Relaxed structures: R-3m Ba2NF(10-14) on Fd-3m Si(110)

4 cells of Ba2NF(10-14) on 6 of Si(110), with [04-4-1] along [001]; the film is strained by +2.1% and −3.8% in the plane and +0.7% along its normal. The learned potential PET-MAD placed the film on the substrate, for up to three pairs of terminations. DFT then relaxed up to 6 Å on each side of the interface, with the rest of the substrate held and the rest of the film rigid, and the same atoms of each slab alone.

The interface (64 Ba, 32 F, 12 H, 32 N and 144 Si atoms), relaxed in r2SCAN+rVV10:
284
Lattice="0 10.862 0 -11.5209 0 0 0 0 60.48" pbc="T T F"
H -11.513 2.223 7.577
H -7.673 2.223 7.577
H -3.832 2.223 7.577
H -9.589 4.58 7.577
H -5.749 4.58 7.577
H -1.909 4.58 7.577
H -11.513 7.654 7.577
H -7.673 7.654 7.577
H -3.832 7.654 7.577
H -9.589 10.011 7.577
H -5.749 10.011 7.577
H -1.909 10.011 7.577
Si -9.593 0.02 8.793
Si -5.753 0.02 8.793
Si -1.913 0.02 8.793
Si -11.513 1.355 8.794
Si -7.672 1.355 8.794
Si -3.832 1.355 8.794
Si -9.593 5.451 8.793
Si -5.753 5.451 8.793
Si -1.913 5.451 8.793
Si -11.513 6.786 8.794
Si -7.672 6.786 8.794
Si -3.832 6.786 8.794
Si -11.515 2.723 10.693
Si -7.675 2.723 10.693
Si -3.834 2.723 10.693
Si -9.594 4.077 10.692
Si -5.754 4.077 10.692
Si -1.914 4.077 10.692
Si -11.515 8.154 10.693
Si -7.675 8.154 10.693
Si -3.834 8.154 10.693
Si -9.594 9.508 10.692
Si -5.754 9.508 10.692
Si -1.914 9.508 10.692
Si -9.599 0.004 12.607
Si -5.758 0.004 12.607
Si -1.918 0.004 12.607
Si -11.517 1.359 12.606
Si -7.677 1.359 12.606
Si -3.836 1.359 12.606
Si -9.599 5.435 12.607
Si -5.758 5.435 12.607
Si -1.918 5.435 12.607
Si -11.517 6.79 12.606
Si -7.677 6.79 12.606
Si -3.836 6.79 12.606
Si -7.681 2.716 14.52
Si -3.84 2.716 14.52
Si 0 2.716 14.52
Si -9.601 4.073 14.52
Si -5.76 4.073 14.52
Si -1.92 4.073 14.52
Si -7.681 8.146 14.52
Si -3.84 8.146 14.52
Si 0 8.146 14.52
Si -9.601 9.504 14.52
Si -5.76 9.504 14.52
Si -1.92 9.504 14.52
Si -9.601 0 16.44
Si -5.76 0 16.44
Si -1.92 0 16.44
Si -7.681 1.358 16.44
Si -3.84 1.358 16.44
Si 0 1.358 16.44
Si -9.601 5.431 16.44
Si -5.76 5.431 16.44
Si -1.92 5.431 16.44
Si -7.681 6.789 16.44
Si -3.84 6.789 16.44
Si 0 6.789 16.44
Si -7.681 2.716 18.361
Si -3.84 2.716 18.361
Si 0 2.716 18.361
Si -9.601 4.073 18.361
Si -5.76 4.073 18.361
Si -1.92 4.073 18.361
Si -7.681 8.146 18.361
Si -3.84 8.146 18.361
Si 0 8.146 18.361
Si -9.601 9.504 18.361
Si -5.76 9.504 18.361
Si -1.92 9.504 18.361
Si -9.601 0 20.281
Si -5.76 0 20.281
Si -1.92 0 20.281
Si -7.681 1.358 20.281
Si -3.84 1.358 20.281
Si 0 1.358 20.281
Si -9.601 5.431 20.281
Si -5.76 5.431 20.281
Si -1.92 5.431 20.281
Si -7.681 6.789 20.281
Si -3.84 6.789 20.281
Si 0 6.789 20.281
Si -7.681 2.716 22.201
Si -3.84 2.716 22.201
Si 0 2.716 22.201
Si -9.601 4.073 22.201
Si -5.76 4.073 22.201
Si -1.92 4.073 22.201
Si -7.681 8.146 22.201
Si -3.84 8.146 22.201
Si 0 8.146 22.201
Si -9.601 9.504 22.201
Si -5.76 9.504 22.201
Si -1.92 9.504 22.201
Si -9.601 0 24.121
Si -5.76 0 24.121
Si -1.92 0 24.121
Si -7.681 1.358 24.121
Si -3.84 1.358 24.121
Si 0 1.358 24.121
Si -9.601 5.431 24.121
Si -5.76 5.431 24.121
Si -1.92 5.431 24.121
Si -7.681 6.789 24.121
Si -3.84 6.789 24.121
Si 0 6.789 24.121
Si -11.464 2.784 26.007
Si -1.91 4.059 26.038
Si -11.49 8.14 26.033
Si -7.716 8.116 26.029
Si -3.874 8.152 26.007
Si -9.602 9.517 26.026
Si -5.812 9.476 25.997
Si -1.93 9.464 26.005
Si -7.669 2.715 26.099
Si -3.876 2.682 26.129
Si -5.759 4.095 26.062
Si -9.535 4.151 26.17
Si -1.943 0.05 27.818
Si -9.705 0.031 27.92
Si -0.068 1.431 27.881
Si -1.877 5.505 27.886
Si -3.803 6.825 27.914
Si -4.016 1.104 28.047
Si -5.735 5.452 27.987
Si -11.379 6.725 27.97
Si -7.582 6.888 28.039
Si -6.042 10.626 28.023
Si -7.76 1.369 28.069
Si -9.483 5.358 28.316
Si -3.958 3.126 29.184
Si -11.163 8.696 29.168
Si -7.055 8.82 29.386
Si -1.981 4.13 29.748
Si -3.222 8.101 29.763
Si -1.575 9.81 29.806
Si -0.295 2.485 29.917
Si -5.934 4.063 29.89
Si -9.245 9.711 29.94
Si -7.745 2.395 30.244
Si -9.86 3.739 30.369
Si -5.057 8.893 30.808
Ba -4.734 1.28 31.814
N -7.463 1.637 31.782
Ba -10.906 6.7 31.807
N -10.068 4.2 32.033
Ba -3.979 6.044 32.272
Ba -10.11 1.096 32.357
N -4.997 9.353 32.422
Ba -7.604 4.378 32.657
Ba -1.982 9.161 32.826
Ba -7.657 9.316 32.77
Ba -1.37 3.668 32.898
F -4.165 3.501 33.082
N -1.63 6.401 33.059
F -8.431 6.865 33.128
F -10.841 9.333 33.073
F -2.523 0.898 33.278
F -7.289 3.943 35.327
Ba -4.736 9.26 35.251
N -10.141 1.286 35.437
N -7.387 9.47 35.449
Ba -10.389 3.93 35.46
Ba -7.509 1.196 35.555
Ba -1.718 6.527 35.571
F -1.665 9.313 35.57
Ba -10.198 9.376 35.628
Ba -1.533 1.225 35.711
N -1.397 3.842 35.686
Ba -4.397 3.972 35.667
N -4.677 6.627 35.684
Ba -7.319 6.694 35.691
F -4.703 1.145 35.801
F -10.381 6.641 35.844
Ba -10.384 1.187 38.36
F -7.374 1.209 38.442
N -1.606 1.208 38.447
F -10.254 3.925 38.442
N -4.486 3.924 38.447
Ba -1.743 3.902 38.36
N -7.366 6.639 38.447
Ba -4.623 6.617 38.36
F -1.613 6.64 38.442
Ba -7.503 9.333 38.36
N -10.246 9.355 38.447
F -4.494 9.356 38.442
Ba -4.316 1.232 38.507
Ba -7.196 3.947 38.507
Ba -10.076 6.663 38.507
Ba -1.436 9.378 38.507
Ba -1.721 1.207 41.202
Ba -4.601 3.923 41.202
Ba -7.481 6.638 41.202
Ba -10.362 9.354 41.202
F -10.232 1.23 41.284
N -4.464 1.229 41.289
Ba -7.174 1.253 41.348
N -7.344 3.945 41.289
F -1.591 3.945 41.284
Ba -10.054 3.968 41.348
N -10.224 6.66 41.289
F -4.472 6.661 41.284
Ba -1.414 6.684 41.348
F -7.352 9.376 41.284
Ba -4.294 9.399 41.348
N -1.583 9.376 41.289
Ba -4.579 1.228 44.043
Ba -7.459 3.944 44.043
Ba -10.339 6.659 44.043
Ba -1.699 9.375 44.043
N -7.322 1.25 44.13
F -1.569 1.251 44.125
N -10.202 3.966 44.13
F -4.449 3.966 44.125
F -7.33 6.682 44.125
N -1.561 6.681 44.13
F -10.21 9.397 44.125
N -4.442 9.397 44.13
Ba -10.032 1.273 44.189
Ba -1.392 3.989 44.189
Ba -4.272 6.704 44.189
Ba -7.152 9.42 44.189
Ba -7.437 1.249 46.885
Ba -10.317 3.965 46.885
Ba -1.677 6.68 46.885
Ba -4.557 9.396 46.885
N -10.18 1.271 46.971
F -4.427 1.272 46.967
Ba -1.369 1.294 47.031
F -7.308 3.987 46.967
Ba -4.25 4.01 47.031
N -1.539 3.986 46.971
F -10.188 6.703 46.967
Ba -7.13 6.725 47.031
N -4.42 6.702 46.971
Ba -10.01 9.441 47.031
N -7.3 9.417 46.971
F -1.547 9.418 46.967
Ba -10.209 1.252 49.74
Ba -1.569 3.968 49.74
Ba -4.449 6.683 49.74
Ba -7.329 9.399 49.74
Ba -4.199 1.328 49.893
N -1.396 1.302 49.882
Ba -7.079 4.043 49.893
N -4.277 4.017 49.882
N -7.157 6.733 49.882
Ba -9.96 6.759 49.893
N -10.037 9.448 49.882
Ba -1.319 9.474 49.893
F -7.215 1.282 49.973
F -10.096 3.998 49.973
F -1.455 6.713 49.973
F -4.335 9.429 49.973
N -4.501 1.331 52.426
N -7.381 4.046 52.426
N -10.262 6.762 52.426
N -1.621 9.477 52.426
Ba -1.472 1.237 52.546
Ba -4.352 3.953 52.546
Ba -7.232 6.668 52.546
Ba -10.112 9.384 52.546
F -10.198 1.401 52.61
F -1.558 4.116 52.61
F -4.438 6.832 52.61
F -7.318 9.547 52.61
Ba -6.982 1.448 52.825
Ba -9.862 4.163 52.825
Ba -1.221 6.879 52.825
Ba -4.101 9.594 52.825

The strained slab of R-3m Ba2NF(10-14) alone (64 Ba, 32 F and 32 N atoms), relaxed in r2SCAN+rVV10:
128
Lattice="0 10.862 0 -11.5209 0 0 0 0 33.6" pbc="T T F"
Ba -4.743 1.1 6.723
Ba -7.624 3.815 6.724
Ba -10.504 6.531 6.724
Ba -1.863 9.246 6.723
F -1.537 1.119 6.956
Ba -10.186 1.26 6.952
F -4.415 3.835 6.956
Ba -1.546 3.976 6.952
F -7.297 6.55 6.957
Ba -4.425 6.691 6.952
F -10.174 9.265 6.956
Ba -7.305 9.407 6.952
N -7.277 1.211 7.108
N -10.157 3.926 7.108
N -1.517 6.641 7.108
N -4.396 9.357 7.108
F -4.507 1.223 9.475
F -7.388 3.938 9.476
F -10.269 6.653 9.476
F -1.627 9.369 9.476
N -10.306 1.19 9.617
Ba -7.473 1.175 9.649
Ba -10.354 3.891 9.649
N -1.665 3.906 9.618
N -4.546 6.622 9.617
Ba -1.713 6.606 9.649
N -7.425 9.337 9.618
Ba -4.593 9.322 9.649
Ba -1.516 1.246 9.728
Ba -4.396 3.962 9.728
Ba -7.276 6.677 9.728
Ba -10.156 9.393 9.728
Ba -10.35 1.184 12.456
F -7.34 1.206 12.538
N -1.571 1.206 12.543
F -10.22 3.922 12.538
N -4.452 3.921 12.543
Ba -1.709 3.899 12.456
N -7.332 6.637 12.543
Ba -4.589 6.615 12.456
F -1.579 6.637 12.538
Ba -7.469 9.33 12.456
N -10.212 9.352 12.543
F -4.46 9.353 12.538
Ba -4.282 1.229 12.602
Ba -7.162 3.944 12.602
Ba -10.042 6.66 12.602
Ba -1.402 9.375 12.602
Ba -1.687 1.204 15.297
Ba -4.567 3.92 15.297
Ba -7.447 6.635 15.297
Ba -10.328 9.351 15.297
F -10.198 1.227 15.379
Ba -7.14 1.25 15.444
N -4.43 1.226 15.384
N -7.31 3.942 15.384
F -1.557 3.943 15.379
Ba -10.02 3.965 15.444
N -10.19 6.657 15.384
F -4.437 6.658 15.379
Ba -1.38 6.681 15.444
F -7.318 9.374 15.379
Ba -4.26 9.396 15.444
N -1.549 9.373 15.384
Ba -4.545 1.225 18.139
Ba -7.425 3.941 18.139
Ba -10.305 6.656 18.139
Ba -1.665 9.372 18.139
N -7.288 1.247 18.225
F -1.535 1.248 18.221
N -10.168 3.963 18.225
F -4.415 3.963 18.221
F -7.296 6.679 18.221
N -1.527 6.678 18.225
F -10.176 9.394 18.221
N -4.408 9.394 18.225
Ba -9.998 1.271 18.285
Ba -1.357 3.986 18.285
Ba -4.238 6.702 18.285
Ba -7.118 9.417 18.285
Ba -7.403 1.246 20.98
Ba -10.283 3.962 20.98
Ba -1.643 6.677 20.98
Ba -4.523 9.393 20.98
N -10.146 1.268 21.067
F -4.393 1.269 21.062
Ba -1.335 1.291 21.126
F -7.273 3.984 21.062
Ba -4.216 4.007 21.126
N -1.505 3.984 21.067
F -10.154 6.7 21.062
Ba -7.096 6.722 21.126
N -4.385 6.699 21.067
Ba -9.976 9.438 21.126
N -7.266 9.415 21.067
F -1.513 9.415 21.062
Ba -10.175 1.25 23.835
Ba -1.534 3.965 23.835
Ba -4.415 6.681 23.835
Ba -7.295 9.396 23.835
Ba -4.165 1.325 23.989
N -1.362 1.299 23.977
Ba -7.045 4.04 23.989
N -4.242 4.015 23.977
N -7.123 6.73 23.977
Ba -9.925 6.756 23.989
N -10.003 9.446 23.977
Ba -1.285 9.471 23.989
F -7.181 1.28 24.069
F -10.062 3.995 24.069
F -1.421 6.711 24.069
F -4.301 9.426 24.069
N -4.467 1.328 26.521
N -7.347 4.044 26.521
N -10.228 6.759 26.521
N -1.587 9.475 26.521
Ba -1.437 1.235 26.641
Ba -4.318 3.95 26.641
Ba -7.198 6.666 26.641
Ba -10.078 9.381 26.641
F -10.164 1.398 26.705
F -1.524 4.113 26.705
F -4.404 6.829 26.705
F -7.284 9.544 26.705
Ba -6.948 1.445 26.921
Ba -9.828 4.161 26.921
Ba -1.187 6.876 26.921
Ba -4.067 9.592 26.921
